Relaxed surfaces of OsTcMn4Zn2C (Pmmm)

Miller indices refer to the conventional cell with roughly a = 3.9 Å, b = 4.0 Å, c = 7.4 Å. A slab's termination, or an adsorbate's site, needn't be the most stable one. Unless it was free, the lattice is the bulk crystal's, which may come from another functional.

A (001) slab (2 C, 8 Mn, 2 Os, 2 Tc and 4 Zn atoms, net moment 25.3 μB), relaxed in r2SCAN with the first 9 atoms held:
18
Lattice="3.9678 0 0 0 3.9402 0 0 0 27.3659" pbc="T T F"
Mn 0 0 10.722
Zn 1.984 1.97 10.838
C 0 0 12.735
Mn 1.984 0 12.735
Mn 0 1.97 12.735
Zn 1.984 1.97 14.631
Mn 0 0 14.747
Os 1.984 0 16.44
Tc 0 1.97 16.44
Mn 0 0 7.332
Zn 1.984 1.97 7.329
Os 1.984 0 9.04
Tc 0 1.97 9.03
Mn 0 0 18.103
Zn 1.984 1.97 18.246
Mn 1.984 0 20.101
Mn 0 1.97 20.077
C 0 0 20.173

A (100) slab (3 C, 12 Mn, 3 Os, 3 Tc and 6 Zn atoms, net moment 36.2 μB), relaxed in r2SCAN with the first 9 atoms held:
27
Lattice="3.9678 0 0 0 7.4112 0 0 0 24.2905" pbc="T T F"
C 0 0 11.16
Mn 1.984 0 11.16
Mn 0 2.012 11.16
Os 1.984 3.706 11.16
Mn 0 5.399 11.16
Mn 0 0 13.13
Zn 1.984 1.897 13.13
Tc 0 3.706 13.13
Zn 1.984 5.515 13.13
C 0 0 7.067
Mn 1.984 0 7.11
Mn 0 2.048 7.087
Mn 0 5.363 7.087
Os 1.984 3.706 7.489
Mn 0 0 9.149
Tc 0 3.706 9.175
Zn 1.984 1.821 9.255
Zn 1.984 5.59 9.255
C 0 0 15.121
Mn 1.984 0 15.063
Mn 0 1.993 15.112
Os 1.984 3.706 15.108
Mn 0 5.418 15.112
Tc 0 3.706 16.94
Zn 1.984 1.87 16.986
Zn 1.984 5.541 16.986
Mn 0 0 17.16

A (010) slab (3 C, 12 Mn, 3 Os, 3 Tc and 6 Zn atoms, net moment 36.7 μB), relaxed in r2SCAN with the first 9 atoms held:
27
Lattice="3.9402 0 0 0 7.4112 0 0 0 24.3596" pbc="T T F"
C 0 0 11.188
Mn 1.97 0 11.188
Mn 0 2.012 11.188
Tc 1.97 3.706 11.188
Mn 0 5.399 11.188
Mn 0 0 13.172
Zn 1.97 1.897 13.172
Os 0 3.706 13.172
Zn 1.97 5.515 13.172
C 0 0 7.068
Mn 1.97 0 7.124
Mn 0 2.004 7.151
Mn 0 5.407 7.151
Tc 1.97 3.706 7.406
Mn 0 0 9.174
Os 0 3.706 9.163
Zn 1.97 1.844 9.254
Zn 1.97 5.567 9.254
C 0 0 15.187
Mn 1.97 0 15.161
Mn 0 1.99 15.155
Tc 1.97 3.706 15.153
Mn 0 5.422 15.155
Os 0 3.706 16.965
Zn 1.97 1.925 17.128
Zn 1.97 5.486 17.128
Mn 0 0 17.25

A (112) slab (10 C, 40 Mn, 10 Os, 10 Tc and 20 Zn atoms, net moment 125.9 μB), relaxed in r2SCAN:
90
Lattice="5.5919 0 0 -0.0782 18.5681 0 0 0 25.5993" pbc="T T F"
C 0.005 0.045 7.358
Mn 2.784 5.837 8.231
Mn 1.326 8.394 8.223
Mn 4.222 8.4 8.24
Mn 2.745 15.097 8.214
Mn 1.304 17.655 8.203
Mn 4.164 17.677 8.241
Mn 0.018 1.573 8.324
Zn 5.557 5.994 8.258
Zn 2.769 10.741 8.313
Mn -0.034 10.77 8.323
Zn 5.516 15.266 8.271
Zn 2.808 1.47 8.357
Tc 1.311 3.7 8.512
Os 4.255 3.706 8.533
Tc 1.248 12.964 8.512
Os 4.23 12.975 8.529
C 2.735 16.824 9.33
C 2.778 7.571 9.354
Mn 1.347 16.048 10.528
Mn 4.142 16.047 10.537
Os 1.384 2.107 10.575
Tc 4.244 2.119 10.571
Mn 0.009 4.323 10.553
Zn 2.789 4.398 10.622
Mn 1.392 6.766 10.551
Mn 4.176 6.762 10.557
Zn -0.016 9.095 10.568
Mn 2.783 9.196 10.629
Os 1.366 11.372 10.56
Tc 4.196 11.385 10.559
Mn -0.031 13.596 10.568
Zn 2.752 13.68 10.616
Zn -0.056 18.383 10.585
Mn 2.742 18.479 10.614
C 0.001 5.943 11.694
C -0.039 15.234 11.688
Mn 2.814 2.616 12.693
Mn 2.776 11.905 12.683
Tc 1.427 0.432 12.8
Os 4.223 0.432 12.8
Zn 0.022 2.713 12.815
Mn 1.411 5.074 12.801
Mn 4.2 5.071 12.799
Zn 2.793 7.437 12.804
Tc 1.388 9.716 12.8
Os 4.184 9.716 12.8
Zn -0.016 11.995 12.795
Mn 1.365 14.359 12.798
Mn 4.168 14.361 12.8
Zn 2.755 16.72 12.784
Mn 0 7.528 12.916
Mn -0.038 16.816 12.906
C 2.815 4.198 13.912
C 2.775 13.49 13.905
Mn 0.034 0.953 14.985
Zn 2.833 1.049 15.014
Zn 0.024 5.752 14.983
Mn 2.807 5.837 15.032
Tc 4.172 8.047 15.04
Os 1.41 8.06 15.039
Mn -0.006 10.237 14.97
Zn 2.792 10.338 15.031
Mn 1.384 12.667 15.048
Mn 4.192 12.671 15.042
Zn -0.013 15.035 14.977
Mn 2.768 15.109 15.047
Os 1.392 17.325 15.024
Tc 4.125 17.313 15.029
Mn 1.43 3.385 15.071
Mn 4.226 3.385 15.063
C -0.002 11.862 16.246
C 0.042 2.609 16.269
Tc 1.529 6.468 17.088
Os 4.138 6.457 17.071
Tc 1.465 15.733 17.087
Os 4.113 15.727 17.066
Zn -0.032 17.963 17.242
Zn 2.852 4.167 17.328
Zn 0.007 8.692 17.286
Mn 2.81 8.663 17.276
Zn 2.811 13.438 17.341
Mn 2.758 17.859 17.275
Mn 1.472 1.778 17.396
Mn 4.205 1.756 17.358
Mn 0.031 4.335 17.386
Mn 1.451 11.038 17.376
Mn 4.146 11.033 17.359
Mn -0.007 13.595 17.368
C 2.849 0.819 18.241
